Relaxed structures: bilayer InSb2Se4Br

The layers stand free in vacuum.

One layer alone (2 Br, 2 In, 4 Sb and 8 Se atoms), relaxed in r2SCAN+rVV10:
16
Lattice="3.9862 0 0 0 18.5884 0 0 0 25.92" pbc="T T F"
Se 0 10.576 13.446
Se 0 4.231 14.336
Sb 1.993 12.36 14.257
Br 1.993 0.806 14.385
Se 1.993 7.561 14.375
Se 0 14.407 15.265
Sb 0 8.921 15.541
In 1.993 5.12 15.88
In 0 2.131 16.007
Sb 1.993 16.915 16.348
Se 1.993 11.425 16.623
Br 0 6.442 17.503
Se 0 18.274 17.513
Se 1.993 3.017 17.55
Sb 0 13.474 17.633
Se 1.993 15.258 18.442
